Relaxed structures: Fm-3m NbN(100) on Cmc21 BaZnF4(010)

8 cells of NbN(100) on 3 of BaZnF4(010), with [001] along [100]; the film is strained by −1.8% and −4.3% in the plane and +1.4% along its normal. The learned potential PET-MAD placed the film on the substrate, for up to three pairs of terminations. DFT then relaxed up to 6 Å on each side of the interface, with the rest of the substrate held and the rest of the film rigid, and the same atoms of each slab alone.

The interface (18 Ba, 72 F, 48 N, 48 Nb and 18 Zn atoms), relaxed in r2SCAN+rVV10:
204
Lattice="4.2128 0 0 0 17.294 0 0 0 48" pbc="T T F"
F 2.104 4.337 7.202
F 2.104 10.102 7.202
F 2.104 15.867 7.202
F 2.106 1.526 7.63
F 2.106 7.291 7.63
F 2.106 13.056 7.63
Ba 4.21 2.943 8.143
Ba 4.21 8.707 8.143
Ba 4.21 14.472 8.143
Zn 2.106 5.641 8.641
Zn 2.106 11.405 8.641
Zn 2.106 17.17 8.641
F 0.001 5.594 8.896
F 0.001 11.359 8.896
F 0.001 17.123 8.896
F 2.108 3.821 9.727
F 2.108 9.586 9.727
F 2.108 15.351 9.727
F 2.107 0.862 10.39
F 2.107 6.627 10.39
F 2.107 12.391 10.39
F 0.001 2.649 11.13
F 0.001 8.413 11.13
F 0.001 14.178 11.13
Zn 2.106 2.677 11.325
Zn 2.106 8.441 11.325
Zn 2.106 14.206 11.325
Ba 0 5.754 12.105
Ba 0 11.519 12.105
Ba 0 17.284 12.105
F 2.106 4.236 12.495
F 2.106 10.001 12.495
F 2.106 15.766 12.495
F 2.106 1.475 12.899
F 2.106 7.24 12.899
F 2.106 13.005 12.899
F 0 4.358 14.326
F 0 10.122 14.326
F 0 15.887 14.326
F 0 1.354 14.731
F 0 7.119 14.731
F 0 12.883 14.731
Ba 2.106 2.872 15.12
Ba 2.106 8.636 15.12
Ba 2.106 14.401 15.12
Zn 0 5.557 15.913
Zn 0 11.321 15.913
Zn 0 17.086 15.913
F 2.106 5.519 16.086
F 2.106 11.284 16.086
F 2.106 17.048 16.086
F 0 3.696 16.795
F 0 9.46 16.795
F 0 15.225 16.795
F 0 0.813 17.594
F 0 6.578 17.594
F 0 12.343 17.594
F 2.106 2.637 18.303
F 2.106 8.401 18.303
F 2.106 14.166 18.303
Zn 0 2.674 18.476
Zn 0 8.439 18.476
Zn 0 14.204 18.476
Ba 2.106 5.754 19.269
Ba 2.106 11.519 19.269
Ba 2.106 17.284 19.269
F 0 4.236 19.658
F 0 10.001 19.658
F 0 15.766 19.658
F 0 1.475 20.062
F 0 7.24 20.062
F 0 13.005 20.062
F 2.106 4.358 21.49
F 2.106 10.122 21.49
F 2.106 15.887 21.49
F 2.106 1.354 21.894
F 2.106 7.119 21.894
F 2.106 12.883 21.894
Ba 4.209 2.834 22.316
Ba 0.028 8.661 22.317
Ba 4.201 14.386 22.277
Zn 2.104 5.567 23.051
Zn 2.127 11.321 23.058
Zn 2.076 17.078 23.066
F 4.21 5.496 23.224
F 0.021 11.33 23.219
F 4.183 17.078 23.26
F 2.068 15.209 23.866
F 2.235 9.514 23.984
F 2.065 3.831 24.172
F 2.05 1.034 24.606
F 2.14 6.59 24.774
F 2.082 12.273 24.78
F 0.175 8.405 25.169
F 4.137 14.057 25.274
Zn 2.041 14.16 25.557
F 4.138 2.684 25.689
Zn 2.333 8.404 25.667
Zn 2.03 2.651 25.886
Ba 0.016 5.496 26.08
Ba 4.108 17.21 26.2
Ba 4.184 11.443 26.309
F 2.018 15.861 26.407
F 2.022 9.941 26.782
F 2.068 4.314 26.945
F 1.943 1.154 27.163
F 3.176 7.402 27.209
F 1.86 13.161 27.21
N 3.865 0.616 29.158
N 3.83 5.003 29.207
N 3.795 9.398 29.201
N 3.829 13.61 29.233
N 1.721 15.779 29.221
N 1.727 2.764 29.278
N 1.632 7.115 29.313
N 1.68 11.471 29.285
Nb 1.758 0.636 29.534
Nb 1.73 4.864 29.535
Nb 3.734 7.276 29.487
Nb 1.724 13.623 29.522
Nb 3.832 2.789 29.587
Nb 1.688 9.329 29.581
Nb 3.826 15.742 29.608
Nb 3.784 11.509 29.694
Nb 3.82 0.566 31.508
Nb 1.721 2.955 31.533
Nb 3.804 4.883 31.503
Nb 1.688 7.253 31.515
Nb 3.79 9.175 31.536
Nb 1.721 15.91 31.528
Nb 1.701 11.561 31.592
Nb 3.809 13.519 31.568
N 1.712 0.776 31.715
N 3.829 2.721 31.719
N 1.694 5.114 31.707
N 3.801 7.027 31.692
N 1.683 9.404 31.742
N 1.701 13.742 31.731
N 3.827 15.692 31.709
N 3.809 11.349 31.773
N 3.821 0.566 33.791
N 1.71 2.926 33.806
N 3.814 4.882 33.781
N 1.698 7.242 33.82
N 3.805 9.195 33.804
N 1.7 11.581 33.844
N 3.812 13.532 33.823
N 1.712 15.907 33.802
Nb 1.715 0.774 34.014
Nb 3.817 2.72 34.02
Nb 1.709 5.089 34.02
Nb 3.803 7.026 34.016
Nb 1.699 9.408 34.013
Nb 3.806 11.354 34.028
Nb 1.706 13.758 34.02
Nb 3.817 15.698 34.026
N 1.706 0.665 36.139
Nb 3.813 0.666 36.138
Nb 1.706 2.828 36.138
N 3.812 2.827 36.139
N 1.706 4.989 36.139
Nb 3.813 4.99 36.138
Nb 1.706 7.151 36.138
N 3.812 7.151 36.139
N 1.706 9.312 36.139
Nb 3.813 9.313 36.138
Nb 1.706 11.475 36.138
N 3.812 11.474 36.139
N 1.706 13.636 36.139
Nb 3.813 13.636 36.138
Nb 1.706 15.798 36.138
N 3.812 15.798 36.139
N 3.815 0.665 38.321
N 1.708 2.827 38.321
N 3.815 4.989 38.321
N 1.708 7.15 38.321
N 3.815 9.312 38.321
N 1.708 11.474 38.321
N 3.815 13.636 38.321
N 1.708 15.797 38.321
Nb 1.709 0.667 38.555
Nb 3.816 2.828 38.555
Nb 1.709 4.99 38.555
Nb 3.816 7.152 38.555
Nb 1.709 9.314 38.555
Nb 3.816 11.475 38.555
Nb 1.709 13.637 38.555
Nb 3.816 15.799 38.555
Nb 3.823 0.663 40.488
Nb 1.717 2.824 40.488
Nb 3.823 4.986 40.488
Nb 1.717 7.148 40.488
Nb 3.823 9.31 40.488
Nb 1.717 11.471 40.488
Nb 3.823 13.633 40.488
Nb 1.717 15.795 40.488
N 1.717 0.664 40.798
N 3.823 2.826 40.798
N 1.717 4.988 40.798
N 3.823 7.149 40.798
N 1.717 9.311 40.798
N 3.823 11.473 40.798
N 1.717 13.635 40.798
N 3.823 15.796 40.798

The strained slab of Fm-3m NbN(100) alone (48 N and 48 Nb atoms), relaxed in r2SCAN+rVV10:
96
Lattice="4.2128 0 0 0 17.294 0 0 0 25.6" pbc="T T F"
N 3.807 0.637 6.98
N 1.701 2.777 6.98
N 3.807 4.96 6.981
N 1.701 7.1 6.98
N 3.807 9.284 6.98
N 1.701 11.424 6.98
N 3.807 13.607 6.98
N 1.701 15.748 6.98
Nb 1.701 0.602 7.357
Nb 3.807 2.812 7.357
Nb 1.701 4.925 7.357
Nb 3.807 7.136 7.357
Nb 1.701 9.249 7.357
Nb 3.807 11.459 7.357
Nb 1.701 13.572 7.357
Nb 3.807 15.783 7.357
Nb 3.807 0.514 9.311
Nb 1.701 2.9 9.311
Nb 3.807 4.837 9.311
Nb 1.701 7.223 9.311
Nb 3.807 9.161 9.311
Nb 1.701 11.547 9.311
Nb 3.807 13.484 9.311
Nb 1.701 15.87 9.311
N 1.701 0.741 9.491
N 3.807 2.673 9.49
N 1.701 5.065 9.49
N 3.807 6.996 9.49
N 1.701 9.388 9.491
N 3.807 11.32 9.49
N 1.701 13.712 9.491
N 3.807 15.643 9.49
N 3.806 0.521 11.575
N 1.7 2.893 11.575
N 3.806 4.844 11.575
N 1.7 7.216 11.575
N 3.806 9.168 11.575
N 1.7 11.54 11.575
N 3.806 13.491 11.575
N 1.7 15.864 11.575
Nb 1.7 0.737 11.79
Nb 3.807 2.677 11.79
Nb 1.7 5.061 11.79
Nb 3.807 7 11.79
Nb 1.7 9.384 11.79
Nb 3.807 11.324 11.79
Nb 1.7 13.708 11.79
Nb 3.807 15.647 11.79
N 1.699 0.623 13.908
Nb 3.806 0.624 13.906
Nb 1.7 2.785 13.906
N 3.805 2.785 13.908
N 1.699 4.947 13.908
Nb 3.806 4.947 13.906
Nb 1.7 7.109 13.906
N 3.805 7.108 13.908
N 1.699 9.27 13.908
Nb 3.806 9.271 13.906
Nb 1.7 11.432 13.906
N 3.805 11.432 13.908
N 1.699 13.594 13.908
Nb 3.806 13.594 13.906
Nb 1.7 15.756 13.906
N 3.805 15.755 13.908
N 3.808 0.623 16.089
N 1.702 2.784 16.089
N 3.808 4.946 16.089
N 1.702 7.108 16.089
N 3.808 9.27 16.089
N 1.702 11.431 16.089
N 3.808 13.593 16.089
N 1.702 15.755 16.089
Nb 1.702 0.624 16.323
Nb 3.809 2.786 16.323
Nb 1.702 4.948 16.323
Nb 3.809 7.11 16.323
Nb 1.702 9.271 16.323
Nb 3.809 11.433 16.323
Nb 1.702 13.595 16.323
Nb 3.809 15.757 16.323
Nb 3.817 0.62 18.256
Nb 1.71 2.782 18.256
Nb 3.817 4.944 18.256
Nb 1.71 7.106 18.256
Nb 3.817 9.267 18.256
Nb 1.71 11.429 18.256
Nb 3.817 13.591 18.256
Nb 1.71 15.753 18.256
N 1.71 0.622 18.566
N 3.817 2.784 18.566
N 1.71 4.945 18.566
N 3.817 7.107 18.566
N 1.71 9.269 18.566
N 3.817 11.431 18.566
N 1.71 13.592 18.566
N 3.817 15.754 18.566
